Relaxed structures from a DFT study of HCO adsorbed on Rh(111) precovered with 9.9 CO per nm²

They can include metastable forms and reference structures, such as a clean host or a free molecule. Learned potentials proposed many of the starting structures, and made any amorphous part.

A slab (C11HO11Rh64), relaxed in rev-vdW-DF2 with the first 32 atoms held:
87
Lattice="10.7803 0 0 -5.3901 9.336 0 0 0 22.5" pbc="T T F"
Rh 0 1.556 6
Rh 2.695 1.556 6
Rh 5.39 1.556 6
Rh 8.085 1.556 6
Rh -1.347 3.89 6
Rh 1.347 3.89 6
Rh 4.043 3.89 6
Rh 6.738 3.89 6
Rh -2.695 6.224 6
Rh 0 6.224 6
Rh 2.695 6.224 6
Rh 5.39 6.224 6
Rh -4.043 8.558 6
Rh -1.348 8.558 6
Rh 1.348 8.558 6
Rh 4.043 8.558 6
Rh 1.347 0.778 8.2
Rh 4.043 0.778 8.2
Rh 6.738 0.778 8.2
Rh 9.433 0.778 8.2
Rh 0 3.112 8.2
Rh 2.695 3.112 8.2
Rh 5.39 3.112 8.2
Rh 8.085 3.112 8.2
Rh -1.347 5.446 8.2
Rh 1.347 5.446 8.2
Rh 4.043 5.446 8.2
Rh 6.738 5.446 8.2
Rh -2.695 7.78 8.2
Rh 0 7.78 8.2
Rh 2.695 7.78 8.2
Rh 5.39 7.78 8.2
Rh 2.691 0.001 10.373
Rh 5.378 0.004 10.357
Rh 8.08 0.007 10.37
Rh 10.77 0.006 10.368
Rh 1.353 2.333 10.377
Rh 4.032 2.335 10.377
Rh 6.741 2.332 10.369
Rh 9.425 2.335 10.38
Rh -0.002 4.675 10.38
Rh 2.683 4.673 10.365
Rh 5.385 4.678 10.377
Rh 8.076 4.674 10.364
Rh -4.039 7.01 10.358
Rh -1.348 7.001 10.374
Rh 1.338 6.999 10.381
Rh 4.053 6.996 10.377
Rh 5.391 6.228 12.531
Rh 0 1.565 12.632
Rh 5.393 1.57 12.632
Rh -1.346 3.89 12.631
Rh 1.341 3.888 12.636
Rh 6.728 3.88 12.636
Rh 2.698 6.232 12.645
Rh -1.346 8.562 12.571
Rh 1.355 8.558 12.631
Rh 4.029 8.556 12.636
Rh 2.696 1.527 12.651
Rh 8.081 1.557 12.662
Rh 4.045 3.892 12.655
Rh -2.714 6.243 12.704
Rh -0.03 6.243 12.663
Rh -4.035 8.54 12.704
C 5.388 0.006 14.014
C 10.714 0.053 14.07
C 0.022 3.141 14.092
C 5.362 3.244 14.112
C 8.099 4.598 14.072
C 2.75 4.709 14.082
C 2.763 7.723 14.104
C -3.798 7.149 14.272
C 2.683 1.455 14.505
C 8.039 1.543 14.519
C -0.106 6.283 14.515
O 5.898 6.526 14.52
H -3.205 7.494 15.144
O -0.082 9.297 15.193
O 10.72 0.061 15.25
O 0.016 3.138 15.268
O 5.379 3.193 15.285
O 8.106 4.594 15.252
O 2.712 4.693 15.258
O 2.73 7.753 15.278
O 2.676 1.418 15.651
O 8.017 1.532 15.664
O -0.146 6.3 15.661

A slab (C11HO11Rh64), relaxed in rev-vdW-DF2 with the first 32 atoms held:
87
Lattice="10.7803 0 0 -5.3901 9.336 0 0 0 22.5" pbc="T T F"
Rh 0 1.556 6
Rh 2.695 1.556 6
Rh 5.39 1.556 6
Rh 8.085 1.556 6
Rh -1.347 3.89 6
Rh 1.347 3.89 6
Rh 4.043 3.89 6
Rh 6.738 3.89 6
Rh -2.695 6.224 6
Rh 0 6.224 6
Rh 2.695 6.224 6
Rh 5.39 6.224 6
Rh -4.043 8.558 6
Rh -1.348 8.558 6
Rh 1.348 8.558 6
Rh 4.043 8.558 6
Rh 1.347 0.778 8.2
Rh 4.043 0.778 8.2
Rh 6.738 0.778 8.2
Rh 9.433 0.778 8.2
Rh 0 3.112 8.2
Rh 2.695 3.112 8.2
Rh 5.39 3.112 8.2
Rh 8.085 3.112 8.2
Rh -1.347 5.446 8.2
Rh 1.347 5.446 8.2
Rh 4.043 5.446 8.2
Rh 6.738 5.446 8.2
Rh -2.695 7.78 8.2
Rh 0 7.78 8.2
Rh 2.695 7.78 8.2
Rh 5.39 7.78 8.2
Rh 5.383 0 10.353
Rh 1.338 2.34 10.379
Rh 4.027 2.349 10.358
Rh 6.724 2.334 10.379
Rh 9.4 2.329 10.405
Rh 0.001 4.664 10.373
Rh 2.687 4.668 10.379
Rh 5.394 4.667 10.379
Rh 8.076 4.67 10.377
Rh -1.352 7 10.357
Rh 1.341 6.995 10.359
Rh 4.04 7.007 10.383
Rh 6.728 7.006 10.37
Rh -2.693 9.334 10.353
Rh 2.689 9.328 10.377
Rh 5.378 9.333 10.38
Rh -1.36 8.558 12.48
Rh 2.708 1.535 12.647
Rh -1.336 3.886 12.598
Rh 4.049 3.896 12.64
Rh 6.749 3.881 12.643
Rh 2.697 6.229 12.636
Rh 5.388 6.223 12.635
Rh -4.026 8.569 12.648
Rh 1.302 8.572 12.645
Rh 5.376 1.514 12.656
Rh 0.019 1.551 12.661
Rh 8.083 1.554 12.652
Rh 1.352 3.9 12.659
Rh -2.679 6.23 12.693
Rh -0.015 6.239 12.679
Rh 4.034 8.568 12.657
C 1.434 0.762 14.112
C 4.05 2.307 14.07
C -1.083 2.511 14.083
C 4.086 5.465 14.097
C 1.362 7.037 14.072
C -4.008 7.055 14.088
C -1.338 5.829 14.177
C 6.278 0.52 14.268
C 6.792 3.922 14.501
C 1.409 3.966 14.515
C 4.061 8.601 14.514
O 7.339 1.129 14.608
H 5.632 0.139 15.082
O 1.427 0.771 15.288
O 4.068 2.319 15.252
O -1.164 2.517 15.255
O 4.075 5.468 15.272
O -1.328 5.724 15.344
O -4.05 7.055 15.265
O 1.391 7.062 15.254
O 6.815 3.954 15.646
O 1.448 4.002 15.659
O 4.09 8.611 15.659

A slab (C11HO11Rh64), relaxed in rev-vdW-DF2 with the first 32 atoms held:
87
Lattice="10.7803 0 0 -5.3901 9.336 0 0 0 22.5" pbc="T T F"
Rh 0 1.556 6
Rh 2.695 1.556 6
Rh 5.39 1.556 6
Rh 8.085 1.556 6
Rh -1.347 3.89 6
Rh 1.347 3.89 6
Rh 4.043 3.89 6
Rh 6.738 3.89 6
Rh -2.695 6.224 6
Rh 0 6.224 6
Rh 2.695 6.224 6
Rh 5.39 6.224 6
Rh -4.043 8.558 6
Rh -1.348 8.558 6
Rh 1.348 8.558 6
Rh 4.043 8.558 6
Rh 1.347 0.778 8.2
Rh 4.043 0.778 8.2
Rh 6.738 0.778 8.2
Rh 9.433 0.778 8.2
Rh 0 3.112 8.2
Rh 2.695 3.112 8.2
Rh 5.39 3.112 8.2
Rh 8.085 3.112 8.2
Rh -1.347 5.446 8.2
Rh 1.347 5.446 8.2
Rh 4.043 5.446 8.2
Rh 6.738 5.446 8.2
Rh -2.695 7.78 8.2
Rh 0 7.78 8.2
Rh 2.695 7.78 8.2
Rh 5.39 7.78 8.2
Rh 5.392 0.007 10.365
Rh 8.086 0.006 10.373
Rh 10.766 0.001 10.383
Rh 1.34 2.346 10.383
Rh 4.031 2.341 10.36
Rh 6.738 2.341 10.373
Rh 9.428 2.337 10.364
Rh -0.005 4.664 10.373
Rh 2.69 4.67 10.374
Rh 5.395 4.665 10.379
Rh 8.079 4.665 10.374
Rh -1.353 6.997 10.365
Rh 1.333 7.011 10.374
Rh 4.038 7.005 10.374
Rh 6.726 7.009 10.36
Rh -2.685 9.33 10.392
Rh -1.352 8.56 12.535
Rh 8.074 1.546 12.627
Rh 0.002 1.555 12.623
Rh 2.688 1.553 12.641
Rh 5.389 1.555 12.641
Rh -1.344 3.905 12.628
Rh 4.04 3.892 12.64
Rh -2.695 6.225 12.641
Rh 2.718 6.211 12.577
Rh 5.387 6.225 12.64
Rh -4.043 8.566 12.641
Rh 1.347 3.926 12.668
Rh 6.734 3.892 12.651
Rh 0.009 6.257 12.698
Rh 1.323 8.534 12.698
Rh 4.012 8.541 12.668
C 1.416 0.738 14.103
C 6.751 0.878 14.095
C 4.042 2.249 14.078
C -1.317 2.317 14.053
C -1.428 5.385 14.095
C 4.034 5.451 14.058
C -3.971 7.044 14.078
C 0.237 7.644 14.28
C 6.698 3.912 14.508
C 1.332 4.006 14.52
O -0.845 8.268 14.533
C 3.937 8.514 14.52
O -1.319 2.318 15.232
O 3.958 5.495 15.235
H 0.832 7.3 15.15
O 1.381 0.759 15.276
O 6.754 0.861 15.273
O 4.037 2.284 15.255
O -1.412 5.391 15.273
O -4.003 7.031 15.255
O 6.677 3.924 15.654
O 1.325 4.04 15.666
O 3.906 8.504 15.666

A slab (C11HO11Rh64), relaxed in rev-vdW-DF2 with the first 32 atoms held:
87
Lattice="10.7803 0 0 -5.3901 9.336 0 0 0 22.5" pbc="T T F"
Rh 0 1.556 6
Rh 2.695 1.556 6
Rh 5.39 1.556 6
Rh 8.085 1.556 6
Rh -1.347 3.89 6
Rh 1.347 3.89 6
Rh 4.043 3.89 6
Rh 6.738 3.89 6
Rh -2.695 6.224 6
Rh 0 6.224 6
Rh 2.695 6.224 6
Rh 5.39 6.224 6
Rh -4.043 8.558 6
Rh -1.348 8.558 6
Rh 1.348 8.558 6
Rh 4.043 8.558 6
Rh 1.347 0.778 8.2
Rh 4.043 0.778 8.2
Rh 6.738 0.778 8.2
Rh 9.433 0.778 8.2
Rh 0 3.112 8.2
Rh 2.695 3.112 8.2
Rh 5.39 3.112 8.2
Rh 8.085 3.112 8.2
Rh -1.347 5.446 8.2
Rh 1.347 5.446 8.2
Rh 4.043 5.446 8.2
Rh 6.738 5.446 8.2
Rh -2.695 7.78 8.2
Rh 0 7.78 8.2
Rh 2.695 7.78 8.2
Rh 5.39 7.78 8.2
Rh 2.698 -0.001 10.374
Rh 5.382 0.002 10.377
Rh 8.09 0 10.374
Rh 10.772 0.004 10.373
Rh 1.341 2.338 10.379
Rh 4.032 2.338 10.357
Rh 6.736 2.339 10.381
Rh 9.424 2.338 10.357
Rh 0.002 4.661 10.376
Rh 2.686 4.668 10.373
Rh 5.394 4.667 10.374
Rh 8.079 4.663 10.379
Rh -1.353 7.011 10.371
Rh 1.34 7.006 10.36
Rh 4.039 7.019 10.371
Rh 6.726 7.007 10.358
Rh 8.078 1.546 12.627
Rh -0.004 1.551 12.628
Rh 2.682 1.55 12.638
Rh 5.394 1.554 12.641
Rh -1.349 3.89 12.636
Rh 4.035 3.902 12.582
Rh -2.69 6.217 12.623
Rh -0.013 6.213 12.623
Rh 2.705 6.225 12.58
Rh 5.37 6.231 12.588
Rh -4.052 8.569 12.642
Rh 1.355 8.564 12.642
Rh 1.375 3.904 12.672
Rh 6.701 3.91 12.666
Rh 4.04 8.518 12.675
Rh -1.352 8.562 12.655
C 4.037 2.334 14.026
C -3.952 7.027 14.034
C 1.238 7.033 14.034
C 1.271 0.764 14.091
C 6.77 0.767 14.086
C 9.421 2.314 14.05
C -1.363 5.419 14.085
C 1.427 3.949 14.525
C 6.631 3.95 14.52
C -1.362 8.595 14.513
C 4.029 8.295 14.666
O 9.42 2.295 15.233
O 4.033 2.428 15.204
O -4.002 6.969 15.21
O 1.296 6.967 15.21
O 4.039 7.219 15.191
H 4.017 9.251 15.245
O 1.276 0.77 15.27
O 6.773 0.771 15.265
O -1.363 5.429 15.261
O 1.444 3.962 15.671
O 6.608 3.963 15.665
O -1.364 8.614 15.658
